Relaxed structures from a DFT study of the etch step (*Si)2(*SiCl)SiCl + HCl(g) → (*Si)(*SiCl)SiCl2 + *SiH (HCl breaking the Si-Si back bond; biaxially strained by -2%) on Si(100)-(2×1), with one Cl on each dimer atom

They can include metastable forms, forms that only their symmetry keeps from distorting, and reference structures, such as a clean host or a free molecule. Many lattices were held, and may come from another functional. Learned potentials proposed many of the starting structures, and made any amorphous part.

A slab (9 Cl, 17 H and 56 Si atoms), relaxed in r2SCAN+rVV10 with the first 32 atoms held:
82
Lattice="10.6541 0 0 0 10.6541 0 0 0 27.5" pbc="T T F"
H 0.789 0.789 6.004
H 6.115 0.788 6
H 1.874 1.874 6.004
H 7.203 1.876 6
H 3.453 3.453 6.004
H 8.778 3.451 6
H 4.538 4.538 6.004
H 9.866 4.539 6
H 0.788 6.115 6
H 6.116 6.116 6.004
H 1.876 7.203 6
H 7.201 7.201 6.004
H 3.451 8.778 6
H 8.78 8.78 6.004
H 4.539 9.866 6
H 9.865 9.865 6.004
Si 0 0 6.927
Si 5.327 0 6.927
Si 2.663 2.663 6.927
Si 7.99 2.663 6.927
Si 0 5.327 6.927
Si 5.327 5.327 6.927
Si 2.663 7.99 6.927
Si 7.99 7.99 6.927
Si 3.995 1.332 8.286
Si 9.322 1.332 8.286
Si 1.332 3.995 8.286
Si 6.659 3.995 8.286
Si 3.995 6.659 8.286
Si 9.322 6.659 8.286
Si 1.332 9.322 8.286
Si 6.659 9.322 8.286
Si 7.978 0.012 9.661
Si 5.34 2.65 9.662
Si 10.632 2.694 9.665
Si 2.631 5.35 9.663
Si 8.022 5.304 9.665
Si 0.021 7.961 9.666
Si 5.315 8.004 9.661
Si 2.677 10.642 9.662
Si 1.329 1.348 10.973
Si 3.975 3.995 10.969
Si 6.679 6.66 10.973
Si 9.323 9.306 10.976
Si 6.677 1.346 11.084
Si 9.349 4.021 11.125
Si 1.303 6.63 11.123
Si 3.983 9.309 11.084
Si 10.653 0.002 12.299
Si 2.632 2.694 12.343
Si 5.327 5.325 12.287
Si 8.023 7.96 12.349
Si 5.332 0 12.449
Si 8.015 2.678 12.499
Si 2.64 7.973 12.49
Si 10.651 5.328 12.614
Si 3.956 1.37 13.728
Si 6.704 9.287 13.739
Si 9.392 1.291 13.785
Si 6.618 4.06 13.763
Si 4.04 6.601 13.761
Si 1.266 9.361 13.769
Si 1.377 3.925 13.929
Si 9.267 6.721 13.935
Si 2.252 0.423 14.983
Si 4.902 3.079 14.982
Si 3.255 4.803 15.021
Si 5.76 7.571 14.983
Si 8.419 10.218 14.998
Si 0.523 2.066 15.084
Si 7.399 5.841 15.053
Si 10.15 8.574 15.077
Cl 10.495 5.295 16.667
Cl 7.836 0.047 16.905
Cl 5.36 2.525 16.904
H 1.113 5.435 16.912
Cl 5.279 8.119 16.902
Cl 2.853 10.589 16.882
Cl 3.132 5.308 17.049
Cl 7.461 5.324 17.045
Cl 0.063 2.122 17.085
Cl 0.027 8.495 17.062

A slab (9 Cl, 17 H and 56 Si atoms), relaxed in r2SCAN+rVV10 with the first 32 atoms held:
82
Lattice="10.6541 0 0 0 10.6541 0 0 0 27.5" pbc="T T F"
H 0.789 0.789 6.004
H 6.115 0.788 6
H 1.874 1.874 6.004
H 7.203 1.876 6
H 3.453 3.453 6.004
H 8.778 3.451 6
H 4.538 4.538 6.004
H 9.866 4.539 6
H 0.788 6.115 6
H 6.116 6.116 6.004
H 1.876 7.203 6
H 7.201 7.201 6.004
H 3.451 8.778 6
H 8.78 8.78 6.004
H 4.539 9.866 6
H 9.865 9.865 6.004
Si 0 0 6.927
Si 5.327 0 6.927
Si 2.663 2.663 6.927
Si 7.99 2.663 6.927
Si 0 5.327 6.927
Si 5.327 5.327 6.927
Si 2.663 7.99 6.927
Si 7.99 7.99 6.927
Si 3.995 1.332 8.286
Si 9.322 1.332 8.286
Si 1.332 3.995 8.286
Si 6.659 3.995 8.286
Si 3.995 6.659 8.286
Si 9.322 6.659 8.286
Si 1.332 9.322 8.286
Si 6.659 9.322 8.286
Si 7.971 0.02 9.663
Si 5.347 2.644 9.662
Si 10.635 2.683 9.663
Si 2.643 5.347 9.663
Si 8.012 5.305 9.663
Si 0.02 7.969 9.663
Si 5.308 8.011 9.662
Si 2.685 10.633 9.663
Si 1.33 1.328 10.969
Si 3.994 3.995 10.97
Si 6.661 6.658 10.968
Si 9.321 9.322 10.97
Si 6.66 1.333 11.105
Si 9.323 3.993 11.106
Si 1.331 6.659 11.106
Si 3.997 9.322 11.106
Si 10.651 -0.001 12.315
Si 2.661 2.662 12.312
Si 5.329 5.327 12.313
Si 7.99 7.99 12.315
Si 7.992 2.661 12.516
Si 0 5.326 12.515
Si 2.663 7.99 12.514
Si 5.329 10.653 12.514
Si 9.377 1.274 13.802
Si 3.941 1.384 13.793
Si 1.385 3.938 13.797
Si 6.604 4.048 13.795
Si 4.05 6.604 13.797
Si 9.268 6.711 13.797
Si 6.716 9.268 13.8
Si 1.275 9.375 13.796
Si 2.184 0.477 15.033
Si 0.484 2.178 15.037
Si 4.847 3.14 15.035
Si 3.147 4.841 15.03
Si 7.511 5.803 15.035
Si 5.813 7.504 15.032
Si 10.172 8.47 15.037
Si 8.472 10.171 15.046
Cl 7.97 0.017 16.973
Cl 5.345 2.643 16.963
Cl 10.644 2.673 16.968
Cl 2.65 5.339 16.964
Cl 8.008 5.307 16.964
Cl 0.037 7.969 16.959
Cl 5.332 8.007 16.973
Cl 2.681 10.624 16.961
H 2.979 7.842 18.374
Cl 2.671 7.975 19.611

A slab (9 Cl, 17 H and 56 Si atoms), relaxed in r2SCAN+rVV10 with the first 32 atoms held:
82
Lattice="10.6541 0 0 0 10.6541 0 0 0 27.5" pbc="T T F"
H 0.789 0.789 6.004
H 6.115 0.788 6
H 1.874 1.874 6.004
H 7.203 1.876 6
H 3.453 3.453 6.004
H 8.778 3.451 6
H 4.538 4.538 6.004
H 9.866 4.539 6
H 0.788 6.115 6
H 6.116 6.116 6.004
H 1.876 7.203 6
H 7.201 7.201 6.004
H 3.451 8.778 6
H 8.78 8.78 6.004
H 4.539 9.866 6
H 9.865 9.865 6.004
Si 0 0 6.927
Si 5.327 0 6.927
Si 2.663 2.663 6.927
Si 7.99 2.663 6.927
Si 0 5.327 6.927
Si 5.327 5.327 6.927
Si 2.663 7.99 6.927
Si 7.99 7.99 6.927
Si 3.995 1.332 8.286
Si 9.322 1.332 8.286
Si 1.332 3.995 8.286
Si 6.659 3.995 8.286
Si 3.995 6.659 8.286
Si 9.322 6.659 8.286
Si 1.332 9.322 8.286
Si 6.659 9.322 8.286
Si 7.97 0.02 9.663
Si 5.348 2.643 9.664
Si 10.634 2.684 9.663
Si 2.644 5.347 9.663
Si 8.011 5.307 9.664
Si 0.021 7.97 9.663
Si 5.307 8.011 9.663
Si 2.684 10.634 9.663
Si 1.332 1.333 10.97
Si 3.996 3.996 10.971
Si 6.659 6.66 10.971
Si 9.323 9.323 10.969
Si 6.659 1.331 11.107
Si 9.322 3.995 11.107
Si 1.332 6.658 11.107
Si 3.995 9.322 11.107
Si -0.001 0.002 12.314
Si 2.665 2.663 12.316
Si 5.329 5.326 12.317
Si 7.993 7.99 12.315
Si 5.328 -0.001 12.517
Si 7.991 2.663 12.517
Si -0.001 5.327 12.517
Si 2.662 7.991 12.516
Si 9.376 1.275 13.801
Si 3.94 1.385 13.8
Si 1.385 3.937 13.8
Si 6.604 4.048 13.802
Si 4.048 6.604 13.799
Si 9.268 6.714 13.801
Si 6.716 9.267 13.798
Si 1.274 9.378 13.796
Si 2.182 0.478 15.038
Si 0.481 2.18 15.041
Si 4.848 3.141 15.041
Si 3.147 4.84 15.033
Si 7.512 5.804 15.04
Si 5.812 7.505 15.029
Si 10.174 8.471 15.04
Si 8.472 10.171 15.041
Cl 7.97 0.022 16.967
Cl 5.343 2.641 16.969
Cl 10.633 2.68 16.967
Cl 2.646 5.341 16.967
Cl 8.008 5.312 16.971
Cl 0.036 7.974 16.965
Cl 5.321 8.001 16.968
Cl 2.679 10.628 16.965
H 2.984 7.727 18.412
Cl 2.702 7.984 19.635

A slab (9 Cl, 17 H and 56 Si atoms), relaxed in r2SCAN+rVV10 with the first 32 atoms held:
82
Lattice="10.6541 0 0 0 10.6541 0 0 0 27.5" pbc="T T F"
H 0.789 0.789 6.004
H 6.115 0.788 6
H 1.874 1.874 6.004
H 7.203 1.876 6
H 3.453 3.453 6.004
H 8.778 3.451 6
H 4.538 4.538 6.004
H 9.866 4.539 6
H 0.788 6.115 6
H 6.116 6.116 6.004
H 1.876 7.203 6
H 7.201 7.201 6.004
H 3.451 8.778 6
H 8.78 8.78 6.004
H 4.539 9.866 6
H 9.865 9.865 6.004
Si 0 0 6.927
Si 5.327 0 6.927
Si 2.663 2.663 6.927
Si 7.99 2.663 6.927
Si 0 5.327 6.927
Si 5.327 5.327 6.927
Si 2.663 7.99 6.927
Si 7.99 7.99 6.927
Si 3.995 1.332 8.286
Si 9.322 1.332 8.286
Si 1.332 3.995 8.286
Si 6.659 3.995 8.286
Si 3.995 6.659 8.286
Si 9.322 6.659 8.286
Si 1.332 9.322 8.286
Si 6.659 9.322 8.286
Si 2.668 0.012 9.659
Si 7.959 0.024 9.662
Si 5.33 2.648 9.668
Si 10.64 2.682 9.673
Si 2.641 5.341 9.668
Si 8.046 5.288 9.665
Si 0.025 7.949 9.659
Si 5.308 8.017 9.651
Si 6.688 6.662 10.922
Si 9.319 9.307 10.937
Si 1.337 1.359 11.011
Si 3.973 3.987 10.995
Si 6.64 1.339 11.108
Si 9.358 3.986 11.15
Si 1.329 6.638 11.122
Si 4.002 9.366 11.063
Si 5.355 5.346 12.253
Si 8 7.974 12.29
Si 10.629 10.634 12.282
Si 2.658 2.682 12.411
Si 2.657 8.056 12.433
Si 5.309 0.007 12.528
Si 7.966 2.665 12.518
Si 0.057 5.291 12.609
Si 4.072 6.682 13.644
Si 9.297 1.192 13.751
Si 6.573 4.079 13.777
Si 9.251 6.684 13.787
Si 6.686 9.221 13.764
Si 1.256 9.369 13.761
Si 3.917 1.359 13.869
Si 1.382 3.863 13.998
H 3.134 5.649 14.168
Si 7.479 5.816 15.038
Si 5.772 7.493 15.028
Si 10.17 8.429 14.999
Si 8.448 10.085 15.025
Si 2.121 0.423 15.081
Si 0.329 2.07 15.052
Si 4.947 3.067 15.104
Si 2.954 4.217 15.798
Cl 5.903 2.336 16.774
Cl 10.071 2.632 16.814
Cl 2.883 6.028 16.766
Cl 10.615 7.908 16.935
Cl 5.421 8.129 16.945
Cl 2.636 10.299 16.913
Cl 7.913 5.39 16.998
Cl 8.074 10.443 17.009
Cl 2.574 2.955 17.395

A slab (9 Cl, 17 H and 56 Si atoms), relaxed in r2SCAN+rVV10 with the first 32 atoms held:
82
Lattice="10.6541 0 0 0 10.6541 0 0 0 27.5" pbc="T T F"
H 0.789 0.789 6.004
H 6.115 0.788 6
H 1.874 1.874 6.004
H 7.203 1.876 6
H 3.453 3.453 6.004
H 8.778 3.451 6
H 4.538 4.538 6.004
H 9.866 4.539 6
H 0.788 6.115 6
H 6.116 6.116 6.004
H 1.876 7.203 6
H 7.201 7.201 6.004
H 3.451 8.778 6
H 8.78 8.78 6.004
H 4.539 9.866 6
H 9.865 9.865 6.004
Si 0 0 6.927
Si 5.327 0 6.927
Si 2.663 2.663 6.927
Si 7.99 2.663 6.927
Si 0 5.327 6.927
Si 5.327 5.327 6.927
Si 2.663 7.99 6.927
Si 7.99 7.99 6.927
Si 3.995 1.332 8.286
Si 9.322 1.332 8.286
Si 1.332 3.995 8.286
Si 6.659 3.995 8.286
Si 3.995 6.659 8.286
Si 9.322 6.659 8.286
Si 1.332 9.322 8.286
Si 6.659 9.322 8.286
Si 7.967 0.03 9.662
Si 5.343 2.659 9.668
Si 10.628 2.683 9.651
Si 2.651 5.348 9.669
Si 7.977 5.322 9.659
Si 0.042 7.963 9.66
Si 5.308 8.004 9.673
Si 2.702 10.6 9.664
Si 1.327 1.301 10.92
Si 9.336 9.323 10.937
Si 4.003 4.015 10.995
Si 6.631 6.652 11.012
Si 6.652 1.348 11.108
Si 9.279 3.989 11.064
Si 1.353 6.659 11.124
Si 4.002 9.285 11.15
Si 2.642 2.635 12.25
Si 8.007 8.014 12.283
Si 0.015 10.642 12.289
Si 5.31 5.329 12.414
Si 10.59 5.331 12.438
Si 5.325 0.021 12.517
Si 7.985 2.68 12.529
Si 2.699 7.93 12.611
Si 1.309 3.915 13.648
Si 9.424 1.302 13.764
Si 3.91 1.415 13.774
Si 9.274 6.734 13.763
Si 6.796 9.345 13.754
Si 1.303 9.39 13.787
Si 6.633 4.069 13.871
Si 4.127 6.605 14.003
H 2.348 4.848 14.167
Si 2.175 0.506 15.036
Si 0.499 2.214 15.031
Si 10.21 8.477 15.003
Si 8.554 10.2 15.028
Si 4.921 3.04 15.105
Si 7.567 5.867 15.083
Si 5.921 7.658 15.058
Si 3.773 5.032 15.803
Cl 5.638 2.074 16.774
Cl 1.959 5.112 16.764
Cl 5.371 8.562 16.826
Cl 10.52 2.562 16.949
Cl 8.346 5.353 16.915
Cl 0.074 8.034 16.94
Cl 2.605 0.053 16.991
Cl 8.195 10.58 17.011
Cl 5.033 5.404 17.404
